Relaxed structures from a DFT study of these cases:
- the reaction La* + F* + HNMe2(g) → La(NMe2)* + HF(g) at a top La atom (originally bonded to 9 F) on LaF3(0001)
- the reaction La(NMe2)* + 2 F* → La vacancy + LaF2(NMe2)(g) at a top La atom (originally bonded to 9 F) on LaF3(0001)
- the reaction La* + 3 F* → La vacancy + LaF3(g) at a top La atom (originally bonded to 9 F) on LaF3(0001)
- the reaction La* + 3 F* + HNMe2(g) → La vacancy + LaF2(NMe2)(g) + HF(g) at a top La atom (originally bonded to 9 F) on LaF3(0001)
- the etch reaction LaF3(s) + HNMe2(g) → LaF2(NMe2)(g) + HF(g) of bulk LaF3 (P-3c1)
- the reaction La* + F* + Ga(NMe2)3(g) → La(NMe2)* + GaF(NMe2)2(g) at a top La atom (originally bonded to 9 F) on LaF3(0001)
- the reaction La* + 3 F* + Ga(NMe2)3(g) → La vacancy + LaF2(NMe2)(g) + GaF(NMe2)2(g) at a top La atom (originally bonded to 9 F) on LaF3(0001)
- a top La atom (originally bonded to 9 F) carrying 1 NMe2 (the surface has 1 F fewer) on LaF3(0001)

They can include metastable forms and reference structures, such as a clean host or a free molecule. Learned potentials proposed many of the starting structures, and made any amorphous part.

A slab (C2F80H6La27N), relaxed in r2SCAN+rVV10 with the first 24 atoms held:
116
Lattice="12.3864 0 0 6.1932 10.727 0 0 0 30" pbc="T T F"
F 9.851 0.834 6.003
F 6.738 0.966 6.004
F 1.99 1.778 6.003
F 3.66 4.408 6.004
F 12.938 4.535 6
F 8.18 5.353 6.004
F 9.845 7.982 6
F 6.738 8.114 6.003
F 14.376 8.937 6
F 10.323 3.577 6.57
F 16.513 7.152 6.57
F 10.322 10.725 6.57
F 0 0 7.025
F 6.193 3.575 7.03
F 12.386 7.151 7.018
La 8.314 2.275 7.205
La 4.007 2.389 7.205
La 12.455 2.486 7.204
La 14.505 5.848 7.205
La 10.198 5.968 7.205
La 6.259 6.062 7.205
La 8.312 9.424 7.204
La 16.392 9.543 7.204
La 12.455 9.638 7.205
F 14.452 3.58 8.002
F 8.26 7.147 7.999
F 14.445 10.725 8.003
F 2.24 0.897 8.401
F 5.834 1.159 8.438
F 10.486 1.505 8.396
F 8.474 4.47 8.434
F 12.026 4.754 8.412
F 4.283 5.096 8.427
F 14.635 8.046 8.403
F 5.847 8.331 8.385
F 10.493 8.656 8.417
F 8.178 2.113 9.604
F 12.642 2.473 9.603
F 3.931 2.598 9.603
F 14.328 5.728 9.623
F 6.484 6.026 9.599
F 10.176 6.179 9.634
F 8.196 9.251 9.601
F 12.645 9.555 9.647
F 16.319 9.726 9.587
F 4.156 7.147 10.443
F 4.105 0.018 10.466
F 10.311 3.561 10.531
F 6.196 10.721 10.483
F 6.187 3.577 10.601
La 2.06 1.237 10.809
La 10.305 1.172 10.796
La 12.381 4.745 10.845
La 4.093 4.769 10.844
F 12.396 7.171 10.796
La 6.22 8.324 10.775
La 14.501 8.358 10.828
La 6.207 1.156 10.858
La 8.272 4.804 10.857
La 10.294 8.368 10.865
F 8.242 0.008 11.205
F 2.081 3.585 11.215
F 8.261 7.144 11.241
F 16.755 9.377 12.042
F 4.383 2.202 12.083
F 12.163 2.185 12.072
F 8.201 2.67 12.084
F 10.509 5.737 12.128
F 5.945 5.816 12.068
F 14.64 6.247 12.112
F 8.244 9.848 12.072
F 11.982 9.608 12.175
F 9.835 0.937 13.149
F 6.594 8.079 13.145
F 2.11 1.643 13.217
F 12.999 4.468 13.165
F 14.374 8.985 13.164
F 9.816 8.061 13.252
F 3.987 4.542 13.362
F 8.153 5.043 13.368
F 6.411 1.187 13.501
F 10.497 3.581 13.767
F 16.446 7.286 13.809
F 12.452 7.114 13.898
F 18.483 10.72 13.895
F 10.189 10.575 14.097
La 8.479 2.498 14.448
La 6.04 6.068 14.449
La 8.084 9.447 14.438
La 16.367 9.618 14.436
La 4.177 2.214 14.487
La 12.534 2.419 14.474
La 14.49 5.908 14.515
La 10.318 5.986 14.54
La 12.401 9.541 14.585
F 6.215 3.616 14.765
F 8.223 0.138 15.215
F 2.248 3.521 15.224
F 8.142 7.104 15.207
F 10.595 1.476 15.529
F 12.255 4.89 15.545
F 5.832 8.53 15.53
F 1.757 0.8 15.611
F 14.432 8.116 15.556
F 10.799 8.121 15.679
F 8.99 4.346 15.792
F 4.189 5.591 15.794
N 5.361 0.802 16.251
H 6.913 2.227 16.569
H 9.911 10.233 16.607
C 6.318 1.486 17.112
C 4.45 0.099 17.156
H 7.021 0.801 17.611
H 3.886 0.784 17.809
H 11.173 10.124 17.822
H 5.821 2.063 17.909

A slab (C2F80H6La27N), relaxed in r2SCAN+rVV10 with the first 24 atoms held:
116
Lattice="12.3864 0 0 6.1932 10.727 0 0 0 30" pbc="T T F"
F 9.851 0.834 6.003
F 6.738 0.966 6.004
F 1.99 1.778 6.003
F 3.66 4.408 6.004
F 12.938 4.535 6
F 8.18 5.353 6.004
F 9.845 7.982 6
F 6.738 8.114 6.003
F 14.376 8.937 6
F 10.323 3.577 6.57
F 16.513 7.152 6.57
F 10.322 10.725 6.57
F 0 0 7.025
F 6.193 3.575 7.03
F 12.386 7.151 7.018
La 8.314 2.275 7.205
La 4.007 2.389 7.205
La 12.455 2.486 7.204
La 14.505 5.848 7.205
La 10.198 5.968 7.205
La 6.259 6.062 7.205
La 8.312 9.424 7.204
La 16.392 9.543 7.204
La 12.455 9.638 7.205
F 2.066 3.58 8.003
F 8.26 7.146 7.999
F 14.445 10.726 8.003
F 2.242 0.898 8.401
F 5.834 1.159 8.437
F 10.485 1.506 8.398
F 8.475 4.469 8.433
F 12.028 4.754 8.412
F 4.282 5.096 8.425
F 14.635 8.047 8.401
F 5.846 8.328 8.386
F 10.492 8.655 8.416
F 8.172 2.116 9.605
F 12.644 2.47 9.604
F 3.939 2.601 9.603
F 14.327 5.729 9.622
F 6.484 6.018 9.599
F 10.176 6.179 9.633
F 8.193 9.252 9.601
F 12.645 9.553 9.647
F 16.319 9.728 9.589
F 4.153 7.147 10.434
F 4.105 0.016 10.456
F 10.314 3.563 10.52
F 6.195 10.72 10.495
F 6.188 3.576 10.63
La 2.061 1.234 10.809
La 10.3 1.175 10.8
La 12.383 4.744 10.844
La 4.093 4.772 10.844
F 12.396 7.171 10.799
La 6.218 8.321 10.779
La 14.501 8.358 10.826
La 6.204 1.153 10.858
La 8.276 4.802 10.856
La 10.293 8.368 10.864
F 8.241 0.007 11.206
F 2.082 3.584 11.212
F 8.26 7.143 11.24
F 16.754 9.37 12.045
F 4.376 2.183 12.086
F 12.158 2.189 12.075
F 8.227 2.666 12.082
F 10.509 5.734 12.127
F 5.937 5.832 12.068
F 14.641 6.245 12.11
F 8.251 9.848 12.075
F 11.981 9.608 12.173
F 6.596 8.087 13.148
F 9.843 0.928 13.156
F 2.103 1.644 13.216
F 13 4.469 13.165
F 14.372 8.98 13.163
F 9.818 8.058 13.252
F 3.983 4.533 13.358
F 8.148 5.047 13.363
F 6.421 1.184 13.497
F 10.494 3.581 13.767
F 16.448 7.279 13.805
F 12.456 7.111 13.904
F 18.487 10.72 13.918
F 10.194 10.573 14.091
La 6.047 6.066 14.449
La 8.09 9.449 14.441
La 16.369 9.607 14.439
La 4.169 2.211 14.49
La 12.531 2.424 14.477
La 8.479 2.491 14.451
La 14.493 5.905 14.512
La 10.316 5.983 14.539
La 12.402 9.541 14.582
F 6.214 3.611 14.755
F 8.225 0.131 15.215
F 2.244 3.524 15.225
F 8.146 7.105 15.207
F 10.592 1.489 15.537
F 12.247 4.877 15.544
F 5.829 8.517 15.535
F 1.79 0.806 15.61
F 14.446 8.113 15.555
F 10.799 8.12 15.677
F 8.979 4.348 15.788
F 4.195 5.582 15.79
N 5.365 0.805 16.249
H 6.884 2.264 16.566
H 9.925 10.228 16.613
C 6.34 1.477 17.099
C 4.477 0.08 17.159
H 7.085 0.793 17.534
H 3.928 0.751 17.839
H 11.214 10.09 17.796
H 5.862 2.001 17.942

A slab (C2F80H6La27N), relaxed in r2SCAN+rVV10 with the first 24 atoms held:
116
Lattice="12.3864 0 0 6.1932 10.727 0 0 0 30" pbc="T T F"
F 9.851 0.834 6.003
F 6.738 0.966 6.004
F 1.99 1.778 6.003
F 3.66 4.408 6.004
F 12.938 4.535 6
F 8.18 5.353 6.004
F 9.845 7.982 6
F 6.738 8.114 6.003
F 14.376 8.937 6
F 10.323 3.577 6.57
F 16.513 7.152 6.57
F 10.322 10.725 6.57
F 0 0 7.025
F 6.193 3.575 7.03
F 12.386 7.151 7.018
La 8.314 2.275 7.205
La 4.007 2.389 7.205
La 12.455 2.486 7.204
La 14.505 5.848 7.205
La 10.198 5.968 7.205
La 6.259 6.062 7.205
La 8.312 9.424 7.204
La 16.392 9.543 7.204
La 12.455 9.638 7.205
F 8.252 -0.001 8.005
F 2.067 3.58 8.005
F 8.259 7.146 8.002
F 2.245 0.899 8.403
F 5.835 1.156 8.435
F 10.482 1.507 8.399
F 8.476 4.472 8.431
F 12.029 4.752 8.411
F 4.28 5.097 8.423
F 14.635 8.05 8.401
F 5.846 8.326 8.387
F 10.489 8.654 8.414
F 8.161 2.124 9.604
F 12.647 2.462 9.603
F 3.952 2.606 9.604
F 14.323 5.732 9.622
F 6.48 6.004 9.599
F 10.181 6.181 9.632
F 8.186 9.255 9.601
F 12.644 9.548 9.647
F 16.325 9.734 9.589
F 4.107 0.012 10.438
F 4.15 7.15 10.417
F 10.318 3.563 10.501
F 6.196 10.72 10.523
F 6.187 3.577 10.682
La 2.068 1.234 10.813
La 10.301 1.179 10.801
La 12.384 4.742 10.842
La 4.093 4.779 10.842
F 12.395 7.17 10.811
La 6.215 8.318 10.779
La 14.501 8.359 10.825
La 6.199 1.151 10.858
La 8.283 4.8 10.855
La 10.292 8.369 10.861
F 8.241 0.009 11.203
F 2.084 3.585 11.21
F 8.259 7.142 11.233
F 16.747 9.357 12.047
F 4.355 2.154 12.085
F 12.152 2.203 12.075
F 8.258 2.666 12.082
F 10.505 5.723 12.125
F 5.923 5.861 12.067
F 14.649 6.248 12.109
F 8.272 9.85 12.077
F 11.976 9.612 12.175
F 6.6 8.098 13.15
F 9.851 0.923 13.159
F 2.093 1.642 13.22
F 13 4.473 13.166
F 9.819 8.053 13.246
F 14.368 8.98 13.164
F 3.983 4.528 13.348
F 8.143 5.052 13.354
F 6.426 1.19 13.483
F 10.494 3.583 13.773
F 16.446 7.277 13.81
F 12.454 7.115 13.908
F 18.49 10.721 13.924
F 10.202 10.575 14.101
La 8.48 2.489 14.449
La 6.048 6.07 14.447
La 8.098 9.449 14.443
La 16.37 9.603 14.437
La 4.169 2.216 14.49
La 12.529 2.424 14.478
La 14.493 5.906 14.511
La 10.315 5.984 14.537
La 12.404 9.543 14.581
F 6.214 3.616 14.739
F 8.227 0.129 15.211
F 2.242 3.525 15.224
F 8.146 7.105 15.206
F 10.589 1.493 15.541
F 12.246 4.883 15.547
F 5.827 8.511 15.537
F 1.798 0.803 15.615
F 14.442 8.114 15.557
F 10.786 8.131 15.669
F 8.969 4.353 15.782
F 4.194 5.573 15.784
N 5.379 0.837 16.25
H 6.873 2.323 16.558
H 9.94 10.264 16.629
C 6.361 1.514 17.089
C 4.525 0.08 17.165
H 7.129 0.84 17.498
H 11.28 10.057 17.748
H 4.017 0.727 17.898
H 5.891 2.014 17.952

A slab (C2F80H6La27N), relaxed in r2SCAN+rVV10 with the first 24 atoms held:
116
Lattice="12.3864 0 0 6.1932 10.727 0 0 0 30" pbc="T T F"
F 9.851 0.834 6.003
F 6.738 0.966 6.004
F 1.99 1.778 6.003
F 3.66 4.408 6.004
F 12.938 4.535 6
F 8.18 5.353 6.004
F 9.845 7.982 6
F 6.738 8.114 6.003
F 14.376 8.937 6
F 10.323 3.577 6.57
F 16.513 7.152 6.57
F 10.322 10.725 6.57
F 0 0 7.025
F 6.193 3.575 7.03
F 12.386 7.151 7.018
La 8.314 2.275 7.205
La 4.007 2.389 7.205
La 12.455 2.486 7.204
La 14.505 5.848 7.205
La 10.198 5.968 7.205
La 6.259 6.062 7.205
La 8.312 9.424 7.204
La 16.392 9.543 7.204
La 12.455 9.638 7.205
F 2.061 3.571 8.008
F 8.255 7.158 8.012
F 14.459 10.726 8.007
F 2.277 0.897 8.416
F 5.846 1.175 8.427
F 10.469 1.523 8.423
F 8.456 4.469 8.407
F 12.025 4.725 8.418
F 4.28 5.082 8.398
F 14.66 8.052 8.402
F 5.834 8.313 8.412
F 10.469 8.662 8.405
F 8.138 2.126 9.626
F 12.66 2.355 9.62
F 3.963 2.616 9.619
F 14.327 5.693 9.592
F 6.468 5.973 9.6
F 10.148 6.183 9.595
F 8.098 9.324 9.623
F 12.686 9.563 9.59
F 16.392 9.785 9.62
F 10.306 3.578 10.421
F 16.5 7.143 10.362
F 10.348 10.722 10.378
F 12.387 7.15 10.735
F 6.174 3.58 10.774
La 12.389 4.718 10.842
La 4.075 4.783 10.811
La 8.28 4.784 10.829
La 6.167 8.294 10.833
La 10.281 8.352 10.812
La 14.483 8.362 10.806
La 2.123 1.196 10.856
La 6.203 1.16 10.869
La 10.277 1.223 10.864
F 6.195 10.719 10.973
F 8.245 7.181 11.227
F 14.434 3.548 11.258
F 14.46 10.715 11.299
F 14.538 6.203 12.039
F 12.122 9.504 12.032
F 4.276 2.07 12.11
F 12.056 2.43 12.087
F 8.325 2.621 12.113
F 10.516 5.751 12.056
F 5.874 5.987 12.06
F 16.612 9.222 12.081
F 8.54 9.791 12.102
F 8.178 5.367 13.143
F 3.713 4.43 13.164
F 14.311 8.58 13.249
F 10.159 0.876 13.308
F 6.589 0.987 13.332
F 1.854 1.415 13.327
F 12.718 4.7 13.286
F 10.218 8.097 13.257
F 6.533 8.394 13.284
F 10.194 3.591 13.714
F 4.153 7.072 13.707
F 4.262 0.07 13.903
F 6.207 3.667 14.032
La 14.585 5.896 14.437
La 12.365 9.46 14.39
La 12.194 2.477 14.482
La 10.221 5.877 14.453
La 6.235 6.069 14.46
La 16.487 9.364 14.478
La 8.42 9.654 14.487
La 8.223 2.325 14.567
La 4.095 2.438 14.557
F 12.414 7.064 14.62
F 18.561 10.72 14.82
F 8.272 7.284 15.101
F 14.436 10.606 15.122
F 14.345 3.56 15.151
F 8.414 4.596 15.527
F 4.309 5.02 15.551
F 10.282 1.822 15.739
F 11.695 4.514 15.7
F 14.922 7.895 15.668
F 5.588 8.028 15.724
F 10.455 8.813 15.672
F 2.646 0.841 15.785
N 5.953 1.89 16.158
H 4.983 0.017 16.387
H 6.482 3.869 16.683
C 5.74 0.642 16.875
H 6.663 0.047 17.027
C 6.5 2.859 17.095
H 7.552 2.654 17.391
H 5.328 0.802 17.882
H 5.937 2.887 18.04

A molecule (C2F2H6LaN), relaxed in r2SCAN+rVV10:
12
C2F2H6LaN
La -2.189 -0.21 0.18
F -3.117 -0.27 -1.726
F -2.637 -1.682 1.641
N 0.021 0.172 0.04
C 0.722 0.68 -1.117
C 0.925 -0.207 1.102
H 1.433 -0.054 -1.529
H 1.299 1.59 -0.889
H 0.017 0.931 -1.917
H 1.644 -0.978 0.785
H 0.37 -0.618 1.955
H 1.513 0.646 1.475
